Relaxed surfaces of NiPtGe2 (Pmn21)

Miller indices refer to the conventional cell with roughly a = 3.5 Å, b = 5.5 Å, c = 5.9 Å. A slab's termination, or an adsorbate's site, needn't be the most stable one. Unless it was free, the lattice is the bulk crystal's, which may come from another functional.

A (101) slab (12 Ge, 6 Ni and 6 Pt atoms), relaxed in RPBE with the first 14 atoms held:
24
Lattice="5.6212 0 0 0 7.1228 0 0 0 22.665" pbc="T T F"
Ge 3.221 1.018 5.905
Ge 2.4 4.58 5.905
Ni 1.418 2.479 6.93
Ni 4.203 6.041 6.93
Pt 4.143 3.186 7.084
Pt 1.478 6.747 7.084
Ge 5.258 1.049 7.886
Ge 0.363 4.61 7.886
Ge 2.421 2.844 9.011
Ge 3.2 6.405 9.011
Ni 1.412 0.763 9.905
Ni 4.21 4.325 9.905
Pt 4.185 1.377 10.275
Pt 1.436 4.938 10.275
Ge 0.275 2.877 11.111
Ge 5.346 6.439 11.111
Ge 2.415 1.108 12.253
Ge 3.206 4.67 12.253
Ni 4.269 2.584 13.009
Ni 1.353 6.146 13.009
Pt 1.384 3.272 13.277
Pt 4.237 6.834 13.277
Ge 0.428 1.106 14.26
Ge 5.193 4.667 14.26

A (101) slab (12 Ge, 6 Ni and 6 Pt atoms), relaxed in RPBE with the first 14 atoms held:
24
Lattice="5.6212 0 0 0 7.1228 0 0 0 22.665" pbc="T T F"
Ge 0.439 1.082 5.879
Ge 5.182 4.644 5.879
Pt 1.389 3.256 6.835
Pt 4.232 6.818 6.835
Ni 4.272 2.569 7.147
Ni 1.35 6.131 7.147
Ge 2.427 1.088 7.9
Ge 3.194 4.649 7.9
Ge 0.33 2.834 9.011
Ge 5.291 6.395 9.011
Pt 4.185 1.377 9.89
Pt 1.436 4.938 9.89
Ni 1.412 0.763 10.26
Ni 4.21 4.325 10.26
Ge 2.474 2.84 11.077
Ge 3.147 6.401 11.077
Ge 5.252 1.024 12.267
Ge 0.37 4.585 12.267
Pt 4.144 3.167 13.053
Pt 1.478 6.728 13.053
Ni 1.432 2.46 13.158
Ni 4.19 6.022 13.158
Ge 3.218 0.998 14.221
Ge 2.403 4.559 14.221

A (101) slab with H added as an adsorbate (12 Ge, 1 H, 6 Ni and 6 Pt atoms), relaxed in RPBE with the first 14 atoms held:
25
Lattice="5.6212 0 0 0 7.1228 0 0 0 22.665" pbc="T T F"
Ge 3.221 1.018 5.905
Ge 2.4 4.58 5.905
Ni 1.418 2.479 6.93
Ni 4.203 6.041 6.93
Pt 4.143 3.186 7.084
Pt 1.478 6.747 7.084
Ge 5.258 1.049 7.886
Ge 0.363 4.61 7.886
Ge 2.421 2.844 9.011
Ge 3.2 6.405 9.011
Ni 1.412 0.763 9.905
Ni 4.21 4.325 9.905
Pt 4.185 1.377 10.275
Pt 1.436 4.938 10.275
Ge 0.297 2.859 11.093
Ge 5.353 6.446 11.093
Ge 2.384 1.098 12.258
Ge 3.18 4.682 12.26
Ni 4.246 2.597 12.962
Ni 1.336 6.155 13.056
Pt 1.386 3.247 13.283
Pt 4.239 6.85 13.258
Ge 5.223 4.683 14.185
Ge 0.393 1.134 14.288
H 4.785 4.589 15.681

A (101) slab with H added as an adsorbate (12 Ge, 1 H, 6 Ni and 6 Pt atoms), relaxed in RPBE with the first 14 atoms held:
25
Lattice="5.6212 0 0 0 7.1228 0 0 0 22.665" pbc="T T F"
Ge 0.439 1.082 5.879
Ge 5.182 4.644 5.879
Pt 1.389 3.256 6.835
Pt 4.232 6.818 6.835
Ni 4.272 2.569 7.147
Ni 1.35 6.131 7.147
Ge 2.427 1.088 7.9
Ge 3.194 4.649 7.9
Ge 0.33 2.834 9.011
Ge 5.291 6.395 9.011
Pt 4.185 1.377 9.89
Pt 1.436 4.938 9.89
Ni 1.412 0.763 10.26
Ni 4.21 4.325 10.26
Ge 2.478 2.833 11.06
Ge 3.15 6.406 11.066
Ge 5.195 1.012 12.272
Ge 0.305 4.568 12.258
Pt 1.437 6.718 13.025
Ni 1.394 2.442 13.114
Pt 4.111 3.127 13.119
Ni 4.163 6.031 13.171
Ge 2.39 4.598 14.129
Ge 3.163 0.979 14.242
H 1.95 4.505 15.623

A (101) slab with H added as an adsorbate (12 Ge, 1 H, 6 Ni and 6 Pt atoms), relaxed in RPBE with the first 14 atoms held:
25
Lattice="5.6212 0 0 0 7.1228 0 0 0 22.665" pbc="T T F"
Ge 3.221 1.018 5.905
Ge 2.4 4.58 5.905
Ni 1.418 2.479 6.93
Ni 4.203 6.041 6.93
Pt 4.143 3.186 7.084
Pt 1.478 6.747 7.084
Ge 5.258 1.049 7.886
Ge 0.363 4.61 7.886
Ge 2.421 2.844 9.011
Ge 3.2 6.405 9.011
Ni 1.412 0.763 9.905
Ni 4.21 4.325 9.905
Pt 4.185 1.377 10.275
Pt 1.436 4.938 10.275
Ge 5.373 6.458 11.142
Ge 0.269 2.887 11.152
Ge 3.208 4.644 12.163
Ge 2.403 1.122 12.273
Ni 4.237 2.558 12.998
Ni 1.388 6.156 13.055
Pt 4.219 6.776 13.296
Pt 1.35 3.317 13.374
Ge 0.401 1.087 14.241
H 1.405 4.863 14.227
Ge 4.82 4.512 14.449

A (101) slab with CH3 added as an adsorbate (1 C, 12 Ge, 3 H, 6 Ni and 6 Pt atoms), relaxed in RPBE with the first 14 atoms held:
28
Lattice="5.6212 0 0 0 7.1228 0 0 0 22.665" pbc="T T F"
Ge 3.221 1.018 5.905
Ge 2.4 4.58 5.905
Ni 1.418 2.479 6.93
Ni 4.203 6.041 6.93
Pt 4.143 3.186 7.084
Pt 1.478 6.747 7.084
Ge 5.258 1.049 7.886
Ge 0.363 4.61 7.886
Ge 2.421 2.844 9.011
Ge 3.2 6.405 9.011
Ni 1.412 0.763 9.905
Ni 4.21 4.325 9.905
Pt 4.185 1.377 10.275
Pt 1.436 4.938 10.275
Ge 0.296 2.859 11.094
Ge 5.352 6.444 11.092
Ge 2.389 1.108 12.255
Ge 3.181 4.688 12.262
Ni 4.249 2.608 12.969
Ni 1.336 6.165 13.054
Pt 1.379 3.261 13.286
Pt 4.241 6.848 13.255
Ge 5.221 4.69 14.225
Ge 0.412 1.125 14.272
C 4.741 4.617 16.168
H 3.662 4.771 16.284
H 5.03 3.64 16.574
H 5.287 5.417 16.686

A (101) slab with CH3 added as an adsorbate (1 C, 12 Ge, 3 H, 6 Ni and 6 Pt atoms), relaxed in RPBE with the first 14 atoms held:
28
Lattice="5.6212 0 0 0 7.1228 0 0 0 22.665" pbc="T T F"
Ge 0.439 1.082 5.879
Ge 5.182 4.644 5.879
Pt 1.389 3.256 6.835
Pt 4.232 6.818 6.835
Ni 4.272 2.569 7.147
Ni 1.35 6.131 7.147
Ge 2.427 1.088 7.9
Ge 3.194 4.649 7.9
Ge 0.33 2.834 9.011
Ge 5.291 6.395 9.011
Pt 4.185 1.377 9.89
Pt 1.436 4.938 9.89
Ni 1.412 0.763 10.26
Ni 4.21 4.325 10.26
Ge 2.478 2.834 11.061
Ge 3.15 6.405 11.065
Ge 5.206 1.009 12.271
Ge 0.312 4.558 12.259
Pt 1.441 6.702 13.029
Ni 1.402 2.439 13.116
Pt 4.111 3.126 13.117
Ni 4.169 6.023 13.164
Ge 3.177 0.968 14.229
Ge 2.397 4.592 14.163
C 1.925 4.515 16.109
H 0.835 4.491 16.221
H 2.369 3.614 16.548
H 2.329 5.412 16.596
